Relaxed point defects in BiLu3O6 (Ia-3)

Each is one defect in a periodic cell, named by the atoms that it adds and removes. Nearby atoms may have rearranged, and its site needn't be the most stable one. Unless it was free, the lattice is the bulk crystal's, which may come from another functional.

One O vacancy (Bi8Lu24O47, charge +2), loosely relaxed in r2SCAN:
79
Lattice="0 0 -10.5458 0 10.5458 0 10.5458 0 0" pbc="T T T"
Lu 5.272 2.623 -10.223
Lu 10.528 7.889 -10.227
O 6.793 4.026 -9.463
O 1.567 6.483 -9.422
O 4.177 8.936 -9.368
O 8.978 9.282 -9.45
O 3.691 1.242 -9.334
O 9.428 1.554 -9.294
O 6.389 6.851 -9.303
O 1.275 3.543 -9.158
O 6.504 1.071 -9.033
O 4.025 4.186 -8.995
O 9.342 6.301 -9.029
O 1.221 9.453 -9.025
Lu 5.001 10.37 -8.089
Lu 10.233 0.016 -7.922
Bi 7.896 2.623 -7.918
Lu 0.335 5.249 -7.888
Lu 5.584 5.305 -7.917
Bi 2.564 7.91 -7.911
Bi 7.972 7.861 -7.883
Bi 2.734 2.712 -7.796
O 1.292 1.15 -6.865
O 6.561 9.429 -6.883
O 9.274 4.192 -6.82
O 4.003 6.417 -6.84
O 6.208 3.65 -6.544
O 1.058 6.807 -6.526
O 9.507 9.031 -6.507
O 9.025 1.254 -6.373
O 1.542 4.045 -6.353
O 3.794 9.542 -6.434
O 6.772 6.487 -6.33
Lu 10.526 2.654 -5.587
Lu 5.267 7.951 -5.621
Lu 7.922 4.968 -5.262
Lu 2.644 5.626 -5.261
Lu 7.929 10.233 -5.29
Lu 2.477 0.251 -5.228
Lu 10.521 7.886 -4.943
Lu 5.367 2.766 -4.812
O 6.861 1.28 -4.186
O 3.72 4.066 -4.166
O 9.007 6.491 -4.195
O 1.522 9.264 -4.174
O 6.36 9.032 -4.076
O 4.044 1.109 -4.01
O 1.038 1.524 -4.016
O 9.457 3.729 -4.014
O 4.183 6.861 -4.036
O 6.516 4.206 -3.714
O 1.244 6.338 -3.724
O 9.291 9.452 -3.724
Lu 5.574 0.012 -2.7
Bi 7.897 7.9 -2.661
Bi 2.629 2.641 -2.636
Bi 7.947 2.633 -2.58
Lu 4.934 5.307 -2.622
Lu 10.239 5.26 -2.619
Bi 2.627 7.893 -2.605
Lu 0.289 10.528 -2.612
O 4.005 9.505 -1.586
O 9.317 1.099 -1.513
O 1.27 4.148 -1.507
O 6.517 6.339 -1.541
O 6.329 1.536 -1.265
O 9.452 6.819 -1.262
O 4.183 3.717 -1.25
O 1.074 9.005 -1.226
O 1.556 1.243 -1.089
O 3.736 6.506 -1.08
O 6.804 9.315 -1.14
O 9.058 4.013 -1.036
Lu 5.307 7.89 -0.367
Lu 0.03 2.6 -0.276
Lu 7.895 0.297 -0.016
Lu 2.681 4.941 -0.003
Lu 7.917 5.575 -0.001
Lu 2.609 10.229 -0.013

One O vacancy (Bi8Lu24O47, charge +1, atomic moments summing to 0.6 μB), loosely relaxed in r2SCAN:
79
Lattice="0 0 -10.5458 0 10.5458 0 10.5458 0 0" pbc="T T T"
Lu 2.658 4.936 -10.522
Lu 5.273 2.626 -10.218
Lu 10.535 7.898 -10.227
O 6.807 4.027 -9.462
O 8.988 9.287 -9.456
O 3.739 1.212 -9.404
O 1.58 6.531 -9.429
O 9.446 1.546 -9.301
O 1.146 3.705 -9.265
O 6.379 6.833 -9.304
O 4.191 8.961 -9.338
O 6.521 1.07 -9.026
O 4.03 4.174 -8.987
O 9.335 6.321 -9.029
O 1.228 9.463 -9.021
Lu 4.987 10.434 -8.03
Lu 10.233 0.012 -7.917
Bi 7.91 2.629 -7.916
Lu 0.331 5.248 -7.903
Lu 5.582 5.293 -7.915
Bi 2.581 7.92 -7.899
Bi 7.954 7.873 -7.894
Bi 2.727 2.626 -7.805
O 6.553 9.443 -6.868
O 1.267 1.078 -6.802
O 9.288 4.188 -6.818
O 4.012 6.403 -6.834
O 6.305 3.711 -6.526
O 1.072 6.813 -6.52
O 9.491 9.021 -6.511
O 9.019 1.251 -6.367
O 1.545 4.03 -6.35
O 3.795 9.478 -6.392
O 6.785 6.506 -6.339
Lu 10.539 2.644 -5.584
Lu 5.269 7.941 -5.609
Lu 7.908 4.955 -5.277
Lu 2.638 5.607 -5.274
Lu 7.922 10.234 -5.289
Lu 2.525 0.259 -5.215
Lu 5.316 2.723 -4.896
Lu 10.524 7.887 -4.948
O 6.834 1.273 -4.204
O 3.722 4.054 -4.165
O 9.002 6.495 -4.199
O 1.521 9.273 -4.173
O 6.361 9.029 -4.064
O 1.051 1.53 -4.004
O 9.451 3.726 -4.025
O 4.186 6.846 -4.035
O 4.053 1.095 -3.918
O 6.489 4.181 -3.74
O 1.243 6.34 -3.735
O 9.291 9.456 -3.727
Lu 5.578 0.009 -2.681
Bi 7.901 7.899 -2.655
Bi 2.637 2.637 -2.625
Bi 7.926 2.633 -2.607
Lu 4.937 5.291 -2.624
Lu 10.233 5.26 -2.636
Bi 2.629 7.886 -2.611
Lu 0.291 10.535 -2.61
O 4.013 9.486 -1.574
O 9.3 1.095 -1.532
O 1.273 4.164 -1.549
O 6.517 6.337 -1.542
O 6.335 1.536 -1.259
O 9.462 6.819 -1.262
O 4.185 3.723 -1.237
O 1.076 9.004 -1.232
O 1.544 1.244 -1.077
O 9.038 4.023 -1.066
O 3.734 6.507 -1.077
O 6.809 9.306 -1.121
Lu 0.023 2.633 -0.284
Lu 5.296 7.892 -0.349
Lu 7.904 0.303 -0.013
Lu 7.92 5.579 -0.003
Lu 2.619 10.229 -0.01

One Lu vacancy (Bi8Lu23O48, charge -3), loosely relaxed in r2SCAN:
79
Lattice="0 0 -10.5458 0 10.5458 0 10.5458 0 0" pbc="T T T"
Lu 7.937 0.349 -10.538
Lu 2.658 4.934 -10.529
Lu 7.919 5.594 -10.51
Lu 2.63 10.231 -10.534
Lu 5.302 2.651 -10.193
Lu 0.011 7.954 -10.212
O 8.88 9.173 -9.75
O 3.721 1.256 -9.465
O 9.238 1.778 -9.458
O 1.547 6.459 -9.457
O 6.87 4.001 -9.43
O 6.329 6.77 -9.357
O 1.09 3.711 -9.3
O 4.238 9.009 -9.325
O 1.355 9.321 -9.103
O 6.479 1.031 -9.025
O 4.082 4.232 -9.043
O 9.304 6.381 -8.969
Bi 2.606 7.93 -7.974
Bi 7.959 8.063 -7.968
Lu 4.93 0 -7.913
Bi 7.959 2.483 -7.853
Bi 2.608 2.615 -7.851
Lu 0.324 5.272 -7.913
Lu 5.637 5.273 -7.911
O 9.304 4.165 -6.853
O 4.082 6.317 -6.782
O 6.479 9.516 -6.799
O 1.355 1.224 -6.722
O 4.239 1.537 -6.5
O 6.328 3.778 -6.465
O 1.09 6.834 -6.525
O 1.547 4.086 -6.367
O 6.869 6.544 -6.389
O 9.242 8.774 -6.367
O 3.722 9.289 -6.362
O 8.881 1.372 -6.073
Lu 0.012 2.591 -5.613
Lu 5.302 7.896 -5.629
Lu 2.631 0.315 -5.291
Lu 7.918 4.952 -5.311
Lu 2.657 5.61 -5.296
Lu 7.937 10.196 -5.286
Lu 10.522 7.893 -4.955
Lu 5.287 2.644 -4.945
O 3.726 4.032 -4.186
O 9.001 6.494 -4.156
O 1.536 9.301 -4.206
O 6.756 1.221 -4.139
O 1.08 1.555 -3.984
O 9.484 3.745 -4.034
O 4.218 6.82 -4.029
O 6.349 8.977 -4.022
O 3.996 1.084 -3.718
O 6.528 4.204 -3.727
O 1.258 6.337 -3.738
O 9.311 9.457 -3.682
Bi 7.925 2.624 -2.667
Lu 0.328 -0.001 -2.639
Lu 5.588 -0.001 -2.64
Bi 2.632 2.627 -2.629
Lu 4.962 5.273 -2.64
Lu 10.223 5.272 -2.64
Bi 2.63 7.918 -2.649
Bi 7.925 7.92 -2.608
O 9.313 1.088 -1.594
O 6.529 6.338 -1.55
O 3.995 9.462 -1.561
O 1.259 4.207 -1.543
O 6.347 1.567 -1.255
O 4.222 3.726 -1.251
O 1.081 8.99 -1.293
O 9.485 6.799 -1.242
O 1.535 1.243 -1.076
O 9.002 4.051 -1.123
O 3.726 6.513 -1.093
O 6.755 9.325 -1.138
Lu 10.525 2.652 -0.323
Lu 5.287 7.9 -0.334

One interstitial O atom (Bi8Lu24O49, charge -2), relaxed in r2SCAN:
81
Lattice="0 0 -10.5458 0 10.5458 0 10.5458 0 0" pbc="T T T"
Lu 2.635 4.94 -10.541
Lu 7.908 5.572 -10.532
Lu 2.497 10.33 -10.427
Lu 5.287 2.664 -10.25
Lu 10.535 7.888 -10.197
O 3.858 1.261 -9.485
O 1.527 6.492 -9.501
O 9.053 9.376 -9.505
O 1.187 1.182 -9.363
O 6.847 4.01 -9.417
O 9.2 1.693 -9.307
O 1.067 3.854 -9.284
O 6.317 6.807 -9.321
O 4.165 9.051 -9.338
O 4.051 4.206 -9.053
O 6.497 1.044 -9.022
O 9.271 6.377 -8.975
O 1.242 9.193 -8.853
Lu 10.336 0.12 -8.051
Bi 2.489 2.484 -8.061
Bi 2.7 7.81 -7.971
Lu 4.946 0.002 -7.916
Bi 7.817 2.572 -7.851
Lu 0.299 5.28 -7.881
Lu 5.58 5.269 -7.912
Bi 7.911 7.982 -7.923
O 9.256 4.174 -6.838
O 6.503 9.486 -6.793
O 1.267 1.059 -6.691
O 4.11 6.295 -6.706
O 4.212 1.49 -6.5
O 1.13 6.84 -6.535
O 9.455 8.963 -6.543
O 9.057 1.208 -6.383
O 6.301 3.838 -6.44
O 6.886 6.583 -6.364
O 3.713 9.253 -6.372
O 1.494 4.048 -6.338
Lu 0.01 2.629 -5.605
Lu 5.275 7.904 -5.576
Lu 2.669 0.295 -5.263
Lu 7.909 4.97 -5.274
Lu 2.638 5.575 -5.278
Lu 7.941 10.219 -5.298
Lu 5.272 2.633 -4.971
Lu 0.017 7.903 -4.972
O 3.842 4.105 -4.25
O 6.81 1.224 -4.235
O 9.003 6.532 -4.179
O 1.575 9.266 -4.167
O 1.049 1.524 -4.052
O 9.491 3.753 -4.048
O 4.182 6.884 -3.962
O 6.372 8.998 -4.014
O 9.322 9.456 -3.755
O 4.014 1.126 -3.705
O 6.587 4.178 -3.664
O 1.23 6.311 -3.74
Bi 2.578 2.694 -2.733
Lu 0.354 10.532 -2.656
Lu 5.576 0.013 -2.643
Bi 7.987 2.622 -2.64
Lu 10.225 5.248 -2.608
Lu 4.974 5.271 -2.641
Bi 2.628 7.905 -2.562
Bi 7.925 7.921 -2.625
O 4.006 9.449 -1.584
O 9.381 1.04 -1.496
O 1.215 4.163 -1.496
O 6.537 6.366 -1.547
O 1.697 1.239 -1.351
O 6.381 1.57 -1.28
O 4.179 3.708 -1.294
O 9.46 6.79 -1.227
O 1.044 9.05 -1.168
O 8.967 4.002 -1.096
O 3.759 6.497 -1.059
O 6.793 9.32 -1.089
Lu 5.253 7.937 -0.326
Lu 0.124 2.494 -0.215
Lu 7.893 0.35 -0.014

One interstitial O atom (Bi8Lu24O49, charge -1, atomic moments summing to 0.9 μB), relaxed in r2SCAN:
81
Lattice="0 0 -10.5458 0 10.5458 0 10.5458 0 0" pbc="T T T"
Lu 2.651 4.941 -10.541
Lu 7.908 5.57 -10.539
Lu 2.497 10.317 -10.427
Lu 5.295 2.649 -10.245
Lu 10.533 7.888 -10.197
O 3.849 1.261 -9.453
O 1.546 6.494 -9.479
O 9.051 9.372 -9.503
O 1.197 1.191 -9.353
O 6.83 4.01 -9.417
O 9.21 1.683 -9.31
O 1.098 3.846 -9.281
O 6.313 6.799 -9.318
O 4.161 9.047 -9.318
O 6.498 1.061 -9.007
O 4.023 4.154 -9.016
O 9.275 6.371 -8.981
O 1.241 9.205 -8.861
Lu 10.321 0.12 -8.051
Bi 2.485 2.479 -8.065
Bi 2.685 7.831 -7.954
Lu 4.947 0.002 -7.902
Bi 7.835 2.589 -7.862
Lu 0.304 5.29 -7.894
Lu 5.579 5.269 -7.907
Bi 7.915 7.975 -7.921
O 9.271 4.175 -6.834
O 6.505 9.482 -6.792
O 1.269 1.092 -6.699
O 4.089 6.319 -6.736
O 4.161 1.526 -6.527
O 6.317 3.817 -6.458
O 1.135 6.827 -6.536
O 9.46 8.972 -6.548
O 9.057 1.224 -6.385
O 1.533 4.021 -6.389
O 6.868 6.569 -6.369
O 3.714 9.267 -6.376
Lu 0.008 2.645 -5.604
Lu 5.282 7.908 -5.575
Lu 2.655 0.3 -5.255
Lu 7.911 4.971 -5.268
Lu 2.646 5.575 -5.277
Lu 7.94 10.223 -5.295
Lu 5.273 2.64 -4.972
Lu 0.011 7.904 -4.973
O 6.801 1.227 -4.238
O 3.818 4.086 -4.231
O 9.002 6.533 -4.176
O 1.57 9.269 -4.173
O 1.069 1.539 -4.051
O 9.489 3.755 -4.045
O 4.18 6.864 -3.979
O 6.374 8.996 -4.012
O 9.323 9.458 -3.758
O 4.013 1.129 -3.72
O 6.572 4.174 -3.68
O 1.234 6.308 -3.748
Bi 2.595 2.681 -2.715
Lu 0.352 10.528 -2.658
Lu 5.574 0.007 -2.642
Bi 7.98 2.624 -2.636
Lu 4.975 5.275 -2.638
Lu 10.229 5.251 -2.61
Bi 2.631 7.909 -2.57
Bi 7.926 7.922 -2.623
O 4 9.455 -1.572
O 9.377 1.042 -1.5
O 1.232 4.158 -1.495
O 6.537 6.369 -1.549
O 1.688 1.235 -1.34
O 6.375 1.564 -1.277
O 4.177 3.71 -1.278
O 9.464 6.787 -1.227
O 1.048 9.045 -1.174
O 8.978 3.997 -1.091
O 3.76 6.499 -1.062
O 6.79 9.319 -1.087
Lu 5.255 7.935 -0.323
Lu 0.123 2.493 -0.227
Lu 7.892 0.349 -0.017

One interstitial Lu atom (Bi8Lu25O48, charge +3), relaxed in r2SCAN:
81
Lattice="0 0 -10.5458 0 10.5458 0 10.5458 0 0" pbc="T T T"
Lu 0.004 -0.001 -10.544
Lu 2.691 4.971 -10.519
Lu 2.927 10.247 -10.529
Lu 5.294 2.694 -10.204
Lu 10.531 7.618 -10.244
O 9.068 9.257 -9.659
O 3.854 1.245 -9.468
O 6.835 4.03 -9.418
O 1.636 6.544 -9.409
O 9.662 1.483 -9.259
O 1.078 3.848 -9.3
O 6.316 6.763 -9.333
O 4.258 9.013 -9.29
O 1.295 9.672 -9.059
O 9.29 6.288 -9.012
O 6.547 1.136 -8.909
O 4.014 4.147 -8.941
Lu 4.974 0.026 -7.854
Bi 2.603 2.601 -7.944
Bi 7.949 2.696 -7.892
Lu 0.343 5.292 -7.852
Lu 5.585 5.263 -7.899
Bi 7.851 7.891 -7.945
Bi 2.654 7.948 -7.85
Lu 10.243 0.015 -7.622
O 9.335 4.232 -6.762
O 4.022 6.413 -6.84
O 6.514 9.419 -6.834
O 1.246 1.076 -6.695
O 4.147 1.601 -6.53
O 6.414 3.703 -6.524
O 1.127 6.834 -6.514
O 9.411 8.91 -6.545
O 1.605 4.012 -6.399
O 6.842 6.524 -6.41
O 9.014 1.255 -6.288
O 3.783 9.332 -6.314
Lu 0.028 2.689 -5.573
Lu 5.283 7.901 -5.582
Lu 2.694 0.34 -5.252
Lu 7.903 4.96 -5.263
Lu 2.646 5.583 -5.282
Lu 7.853 10.202 -5.294
Lu 5.264 2.642 -4.961
Lu 10.521 7.854 -4.973
O 1.533 9.288 -4.255
O 6.763 1.21 -4.232
O 3.706 4.02 -4.135
O 8.945 6.531 -4.147
O 1.137 1.633 -4.001
O 9.422 3.71 -4.031
O 4.133 6.841 -4.02
O 6.399 8.943 -4.012
O 1.214 6.314 -3.781
O 9.3 9.468 -3.85
O 4.032 1.124 -3.709
O 6.527 4.131 -3.704
Lu 0.3 10.53 -2.926
Bi 7.895 2.598 -2.698
Lu 10.205 5.253 -2.694
Bi 2.6 7.85 -2.652
Lu 5.574 10.519 -2.688
Bi 2.696 2.652 -2.6
Lu 4.962 5.28 -2.645
Bi 7.943 7.942 -2.602
O 6.533 6.397 -1.603
O 4.003 9.408 -1.633
O 9.261 0.881 -1.483
O 1.255 4.255 -1.532
O 6.293 1.532 -1.254
O 0.873 9.059 -1.291
O 4.231 3.78 -1.212
O 9.467 6.693 -1.244
O 8.909 3.999 -1.138
O 3.713 6.512 -1.126
O 6.701 9.3 -1.074
O 1.486 1.29 -0.879
Lu 0.012 2.925 -0.3
Lu 5.255 7.851 -0.343
Lu 7.626 0.302 -0.012
Lu 7.855 5.571 -0.025

One interstitial Bi atom (Bi9Lu24O48, charge +5), relaxed in r2SCAN:
81
Lattice="0 0 -10.5458 0 10.5458 0 10.5458 0 0" pbc="T T T"
Lu 5.293 2.61 -10.277
Lu 10.536 7.947 -10.246
O 3.794 1.161 -9.516
O 6.846 4.028 -9.517
O 1.526 6.554 -9.508
O 1.037 3.787 -9.383
O 6.408 6.838 -9.417
O 9.014 9.311 -9.421
O 9.627 1.572 -9.261
O 4.213 8.934 -9.337
O 4.064 4.195 -9.094
O 9.293 6.369 -9.091
O 6.558 1.037 -9.023
O 1.292 9.625 -8.973
Bi 1.739 1.731 -8.82
Lu 5.696 5.34 -8.051
Bi 7.898 2.619 -7.926
Lu 0.274 5.289 -7.937
Bi 2.623 7.892 -7.927
Bi 7.894 7.89 -7.93
Lu 4.974 10.494 -7.924
Lu 10.087 10.44 -7.803
Bi 3.497 3.496 -7.054
O 3.953 6.183 -6.884
O 1.169 1.033 -6.761
O 9.239 4.196 -6.834
O 6.495 9.407 -6.77
O 6.19 3.661 -6.592
O 4.198 1.454 -6.484
O 1.034 6.841 -6.517
O 6.777 6.465 -6.439
O 9.375 8.933 -6.441
O 3.717 9.235 -6.351
O 8.938 1.208 -6.337
O 1.457 4.062 -6.348
Lu 10.5 2.619 -5.577
Lu 5.249 7.83 -5.619
Lu 2.612 0.267 -5.257
Lu 7.831 4.924 -5.302
Lu 7.889 10.156 -5.278
Lu 2.496 5.693 -5.202
Lu 5.348 2.491 -4.853
Lu 10.512 7.889 -4.925
O 3.663 3.948 -4.361
O 1.46 9.286 -4.177
O 6.845 1.125 -4.141
O 9.411 3.775 -4.057
O 8.794 6.57 -4.092
O 4.11 6.774 -4.08
O 1.042 1.522 -3.991
O 6.458 8.791 -3.973
O 6.47 4.104 -3.769
O 4.031 1.028 -3.705
O 1.13 6.404 -3.705
O 9.211 9.326 -3.559
Bi 2.625 2.618 -2.651
Bi 7.897 2.614 -2.659
Lu 4.93 5.243 -2.716
Lu 10.16 5.266 -2.662
Bi 2.618 7.887 -2.654
Bi 7.896 7.887 -2.657
Lu 5.625 10.512 -2.654
Lu 0.303 10.53 -2.6
O 6.575 6.455 -1.755
O 1.212 4.208 -1.613
O 4.11 9.368 -1.615
O 9.317 1.123 -1.537
O 6.376 1.456 -1.257
O 4.199 3.712 -1.311
O 9.331 6.987 -1.339
O 8.933 4.104 -1.178
O 1.129 9.011 -1.233
O 6.991 9.206 -1.221
O 3.781 6.49 -1.139
O 1.579 1.29 -0.91
Lu 10.441 2.743 -0.464
Lu 5.273 7.884 -0.388
Lu 2.624 4.97 -0.052
Lu 2.751 10.079 -0.108
Lu 7.952 0.299 -0.013
Lu 7.894 5.622 -0.037

O in place of one Lu atom (Bi8Lu23O49, charge +1), loosely relaxed in r2SCAN:
80
Lattice="0 0 -10.5458 0 10.5458 0 10.5458 0 0" pbc="T T T"
Lu 7.881 5.605 -10.501
Lu 2.587 10.201 -10.524
Lu 5.251 2.635 -10.183
Lu 0.087 7.868 -10.206
O 9.269 9.621 -9.682
O 6.741 4.015 -9.468
O 1.504 6.354 -9.484
O 9.371 1.451 -9.354
O 3.54 1.333 -9.322
O 6.259 6.754 -9.317
O 4.265 9.106 -9.323
O 10.174 0.181 -9.228
O 1.158 3.537 -9.22
O 1.429 9.167 -9.058
O 6.448 1.107 -8.998
O 9.269 6.455 -8.933
O 3.928 4.059 -8.837
Bi 2.716 7.844 -7.982
Lu 4.916 0.013 -7.88
Bi 2.592 2.631 -7.878
Lu 0.324 5.314 -7.914
Lu 5.63 5.262 -7.889
Bi 7.873 8.065 -7.904
Bi 7.934 2.591 -7.791
O 1.363 1.306 -6.864
O 9.351 4.192 -6.81
O 6.444 9.525 -6.764
O 4.148 6.278 -6.703
O 4.101 1.711 -6.594
O 6.442 3.697 -6.518
O 1.688 4.029 -6.497
O 6.933 6.59 -6.487
O 1.141 6.807 -6.537
O 3.687 9.292 -6.397
O 9.157 8.698 -6.34
O 8.823 1.429 -6.125
Lu 10.521 2.616 -5.613
Lu 5.284 7.913 -5.599
Lu 2.563 0.303 -5.306
Lu 7.953 4.995 -5.28
Lu 2.688 5.602 -5.251
Lu 7.924 10.213 -5.253
Lu 10.531 7.876 -4.957
Lu 5.288 2.662 -4.942
O 3.734 4.019 -4.166
O 1.519 9.302 -4.201
O 6.759 1.252 -4.119
O 9.009 6.489 -4.118
O 1.069 1.535 -4.048
O 9.466 3.737 -4.011
O 4.208 6.824 -4.006
O 6.348 8.988 -4.009
O 3.994 1.056 -3.824
O 6.507 4.24 -3.783
O 1.247 6.309 -3.719
O 9.302 9.45 -3.692
Bi 2.642 2.597 -2.663
Bi 7.891 2.687 -2.666
Lu 5.539 10.526 -2.672
Lu 4.954 5.285 -2.616
Lu 10.222 5.274 -2.593
Bi 2.624 7.916 -2.639
Bi 7.925 7.9 -2.621
Lu 0.298 10.527 -2.64
O 9.268 1.131 -1.569
O 1.242 4.135 -1.498
O 6.517 6.344 -1.531
O 3.989 9.466 -1.54
O 6.252 1.551 -1.257
O 1.078 8.991 -1.262
O 4.185 3.725 -1.206
O 9.453 6.806 -1.201
O 1.546 1.222 -1.126
O 3.696 6.497 -1.058
O 9.02 4.017 -1.012
O 6.802 9.295 -1.045
Lu 0.023 2.588 -0.367
Lu 5.256 7.894 -0.314
Lu 7.739 0.408 -0.113
Lu 2.654 4.89 -0.02

O in place of one Lu atom (Bi8Lu23O49, charge +3), loosely relaxed in r2SCAN:
80
Lattice="0 0 -10.5458 0 10.5458 0 10.5458 0 0" pbc="T T T"
Lu 7.914 0.373 -10.513
Lu 5.269 2.669 -10.223
Lu 10.543 7.976 -10.179
O 8.797 9.146 -9.598
O 3.776 1.226 -9.452
O 9.148 1.943 -9.396
O 1.132 3.756 -9.297
O 6.941 4.012 -9.346
O 1.673 6.535 -9.343
O 6.426 6.825 -9.32
O 4.145 8.85 -9.233
O 4.113 4.229 -9.067
O 9.309 6.427 -8.954
O 1.432 9.268 -8.996
O 6.543 1.226 -8.844
Bi 7.87 7.931 -8.058
Lu 4.925 0.016 -7.932
Bi 2.622 2.631 -7.853
Bi 7.904 2.646 -7.918
Lu 0.351 5.262 -7.924
Lu 5.62 5.281 -7.944
Bi 2.614 7.932 -7.941
O 9.221 4.114 -6.997
O 3.972 6.49 -6.983
O 6.496 9.405 -6.906
O 1.357 1.269 -6.785
O 6.444 3.64 -6.623
O 1.228 6.93 -6.603
O 10.365 9.467 -6.603
O 4.22 1.474 -6.509
O 3.602 9.226 -6.493
O 1.467 4.105 -6.377
O 6.802 6.524 -6.434
O 9.143 8.73 -6.397
O 8.64 1.497 -6.33
Lu 10.514 2.557 -5.685
Lu 5.291 7.926 -5.62
Lu 2.57 0.324 -5.296
Lu 7.957 4.968 -5.277
Lu 2.659 5.609 -5.293
Lu 7.839 10.287 -5.286
Lu 5.284 2.6 -4.961
Lu 0.081 7.964 -4.936
O 3.759 4.037 -4.248
O 9.007 6.548 -4.193
O 6.753 1.219 -4.122
O 9.476 3.761 -4.111
O 4.184 6.828 -4.076
O 6.354 9.02 -4.059
O 1.612 9.308 -4.087
O 1.042 1.543 -4.037
O 6.546 4.179 -3.799
O 1.269 6.373 -3.806
O 9.305 9.54 -3.792
O 3.983 1.113 -3.732
Bi 7.948 2.625 -2.666
Bi 2.607 2.651 -2.682
Lu 4.982 5.271 -2.677
Lu 10.243 5.287 -2.689
Lu 0.314 0.02 -2.622
Lu 5.575 0.019 -2.605
Bi 2.631 7.906 -2.606
Bi 7.954 7.964 -2.64
O 6.561 6.359 -1.556
O 9.325 1.085 -1.478
O 1.257 4.208 -1.55
O 4.001 9.43 -1.508
O 4.189 3.713 -1.291
O 6.394 1.572 -1.204
O 9.017 4.052 -1.172
O 9.524 6.81 -1.226
O 1.083 9.027 -1.218
O 1.578 1.282 -1.111
O 3.772 6.495 -1.118
O 6.762 9.351 -1.1
Lu 5.293 7.895 -0.366
Lu 0.006 2.687 -0.324
Lu 7.998 5.598 -0.064
Lu 2.687 4.947 -0.023
Lu 2.621 10.244 -0.011

O in place of one Lu atom (Bi8Lu23O49, charge -1), loosely relaxed in r2SCAN:
80
Lattice="0 0 -10.5458 0 10.5458 0 10.5458 0 0" pbc="T T T"
Lu 5.336 2.641 -10.221
Lu 0.017 7.966 -10.249
O 8.846 9.146 -9.874
O 9.242 1.786 -9.46
O 6.767 4.065 -9.482
O 1.559 6.444 -9.456
O 3.585 1.355 -9.36
O 6.355 6.853 -9.332
O 4.235 9.097 -9.332
O 1.223 3.597 -9.243
O 6.451 1.073 -9.057
O 1.343 9.33 -9.131
O 9.294 6.387 -8.984
O 3.971 4.07 -8.863
Bi 7.902 8.05 -8.115
Bi 2.597 7.98 -7.974
Lu 4.939 0.03 -7.904
Bi 7.978 2.512 -7.862
Bi 2.639 2.654 -7.912
Lu 0.343 5.32 -7.938
Lu 5.647 5.297 -7.88
O 1.413 1.335 -6.89
O 9.366 4.199 -6.848
O 4.074 6.375 -6.826
O 6.502 9.564 -6.842
O 4.138 1.734 -6.616
O 9.675 9.259 -6.556
O 6.36 3.795 -6.483
O 1.738 4.054 -6.528
O 1.101 6.801 -6.53
O 6.816 6.517 -6.437
O 3.746 9.37 -6.385
O 8.909 1.444 -6.116
O 8.782 8.142 -6.007
Lu 0.006 2.655 -5.642
Lu 5.343 7.939 -5.649
Lu 2.614 0.358 -5.313
Lu 7.942 5.008 -5.31
Lu 2.721 5.64 -5.301
Lu 7.986 10.214 -5.311
Lu 5.313 2.701 -4.961
Lu 0.049 7.878 -4.916
O 6.775 1.237 -4.207
O 3.747 4.063 -4.181
O 1.605 9.328 -4.206
O 1.116 1.576 -4.068
O 9.533 3.752 -4.054
O 9.012 6.463 -4.056
O 4.243 6.839 -4.056
O 6.387 8.998 -4.042
O 4.007 1.118 -3.812
O 1.285 6.339 -3.754
O 6.541 4.219 -3.74
O 9.364 9.481 -3.7
Lu 0.356 0.024 -2.67
Lu 5.602 0.02 -2.693
Bi 7.95 2.632 -2.712
Bi 2.653 2.652 -2.654
Lu 4.987 5.309 -2.636
Lu 10.25 5.275 -2.626
Bi 2.662 7.944 -2.648
Bi 7.973 7.958 -2.618
O 9.346 1.113 -1.601
O 3.991 9.51 -1.583
O 1.285 4.206 -1.487
O 6.538 6.391 -1.546
O 6.352 1.608 -1.298
O 1.101 9.018 -1.31
O 4.216 3.76 -1.213
O 9.509 6.782 -1.238
O 6.729 9.387 -1.167
O 1.566 1.266 -1.12
O 9.015 4.035 -1.125
O 3.756 6.533 -1.065
Lu 5.295 7.972 -0.353
Lu 10.53 2.616 -0.338
Lu 7.936 0.37 -0.032
Lu 2.684 4.949 -0.013
Lu 7.929 5.599 -0.021
Lu 2.599 10.246 -0.01
